Relaxed structures from a DFT study of one Cr atom on free-standing monolayer 1H-NbS2 with one S vacancy in the upper face

They can include metastable forms and reference structures, such as a clean host or a free molecule. Learned potentials proposed many of the starting structures, and made any amorphous part.

A slab (CrNb16S31, net moment 2 μB), relaxed in rev-vdW-DF2:
48
Lattice="13.3287 0 0 -6.6643 11.543 0 0 0 17" pbc="T T F"
Cr 5.1 10.64 6.591
S 9.811 0.045 7.046
S 4.943 8.473 7.044
S 11.606 2.91 7.132
S 1.606 8.618 7.141
S 8.324 8.593 7.128
S 3.352 0 7.194
S 6.586 -0.001 7.217
S 1.681 2.895 7.194
S 4.967 2.865 7.195
S 8.264 2.9 7.212
S -0.029 5.732 7.199
S 3.295 5.699 7.218
S 6.646 5.703 7.211
S 9.951 5.743 7.223
S -1.712 8.647 7.199
S 0.084 0.048 7.684
Nb 11.432 1.036 8.678
Nb 6.613 9.377 8.675
Nb 3.266 9.58 8.662
Nb 4.961 0.998 8.805
Nb 8.267 0.969 8.753
Nb 1.861 1.066 8.81
Nb -0.037 3.792 8.75
Nb 3.345 3.793 8.806
Nb 6.58 3.797 8.794
Nb 9.959 3.797 8.77
Nb -1.683 6.718 8.756
Nb 1.65 6.729 8.752
Nb 4.977 6.672 8.753
Nb 8.266 6.727 8.768
Nb -3.393 9.604 8.751
Nb -0.005 9.6 8.751
S 11.657 2.829 10.318
S 8.298 2.861 10.337
S -0.025 5.739 10.309
S 9.96 5.749 10.31
S 3.3 5.759 10.325
S 6.629 5.753 10.337
S -1.703 8.648 10.309
S 1.667 8.654 10.298
S 4.956 8.653 10.267
S 8.279 8.678 10.319
S -0.025 11.518 10.326
S 3.308 11.506 10.267
S 1.619 2.892 10.381
S 4.977 2.87 10.409
S -3.344 11.492 10.382

A slab (CrNb16S31, net moment 3 μB), relaxed in rev-vdW-DF2:
48
Lattice="13.3287 0 0 -6.6643 11.543 0 0 0 17" pbc="T T F"
S 5.151 8.524 6.649
S 3.417 0.027 6.739
S 9.949 0.195 6.651
S 1.723 2.948 6.74
S 5.021 2.9 6.819
S 8.305 2.878 6.847
S 11.653 2.879 6.822
S 0.032 5.768 6.824
S 6.642 5.756 6.847
S 1.582 8.619 6.774
S -1.656 8.691 6.826
S 8.324 8.659 6.821
S 3.348 5.816 6.877
S 9.985 5.769 6.869
S 0.047 11.539 6.873
Cr 3.408 9.659 7.39
S 6.64 11.534 7.418
Nb 1.887 1.09 8.271
Nb 0.014 3.828 8.349
Nb -3.342 9.65 8.35
Nb 5.021 0.993 8.392
Nb 8.385 0.992 8.446
Nb 11.389 1.026 8.434
Nb 6.654 3.845 8.401
Nb 9.982 3.802 8.409
Nb 3.37 3.851 8.39
Nb 8.279 6.745 8.408
Nb -1.626 6.751 8.382
Nb 1.655 6.765 8.426
Nb 5.049 6.777 8.446
Nb 6.59 9.356 8.433
Nb 0.01 9.6 8.427
Nb 3.368 9.636 9.674
S 3.315 0.02 9.927
S 1.67 2.862 9.924
S 0 5.718 9.939
S -3.326 5.78 9.922
S -1.717 8.685 9.939
S -1.605 2.904 9.958
S 5.002 2.889 9.973
S 8.299 2.914 9.979
S 6.669 5.733 9.978
S 3.33 5.778 9.971
S -4.949 8.703 9.959
S 0.005 11.542 9.975
S 1.39 8.507 10.221
S 10.005 0.351 10.349
S 5.316 8.497 10.351

A slab (CrNb16S31), relaxed in rev-vdW-DF2:
48
Lattice="13.3287 0 0 -6.6643 11.543 0 0 0 17" pbc="T T F"
S 9.839 0.721 6.4
Cr 3.352 10.125 6.686
S -1.618 3.08 7.052
S 1.743 2.894 7.199
S 5 2.912 7.234
S 8.225 3.029 7.155
S -3.269 11.537 7.198
S -0.024 11.509 7.168
S -3.336 5.839 7.265
S 0.074 5.794 7.269
S 6.647 5.801 7.293
S 1.738 8.63 7.316
S 8.336 8.638 7.281
S -1.65 8.667 7.253
S 5.009 8.651 7.349
S 3.38 5.77 7.35
S 6.677 11.497 7.727
Nb 11.314 1.031 8.319
Nb 8.375 1.011 8.58
Nb 0.037 3.803 8.746
Nb 9.97 3.808 8.698
Nb 1.884 1.027 8.766
Nb 5.033 0.99 8.776
Nb 6.636 3.856 8.823
Nb -1.615 6.742 8.819
Nb -3.303 9.626 8.822
Nb 0.029 9.61 8.812
Nb 3.381 3.804 8.864
Nb 1.707 6.707 8.909
Nb 5.045 6.72 8.935
Nb 8.297 6.731 8.866
Nb 6.746 9.4 8.939
Nb 3.383 9.475 9.121
S 11.689 2.72 10.136
S 10.086 0.087 10.221
S 6.774 0.026 10.265
S 8.356 2.818 10.264
S -3.289 5.7 10.328
S 3.387 0.003 10.379
S 1.644 2.821 10.378
S 5.04 2.846 10.41
S -0.001 5.68 10.38
S -1.636 8.663 10.381
S 3.353 5.717 10.457
S 6.719 5.717 10.459
S 1.602 8.622 10.512
S -4.894 8.652 10.474
S 5.119 8.623 10.6
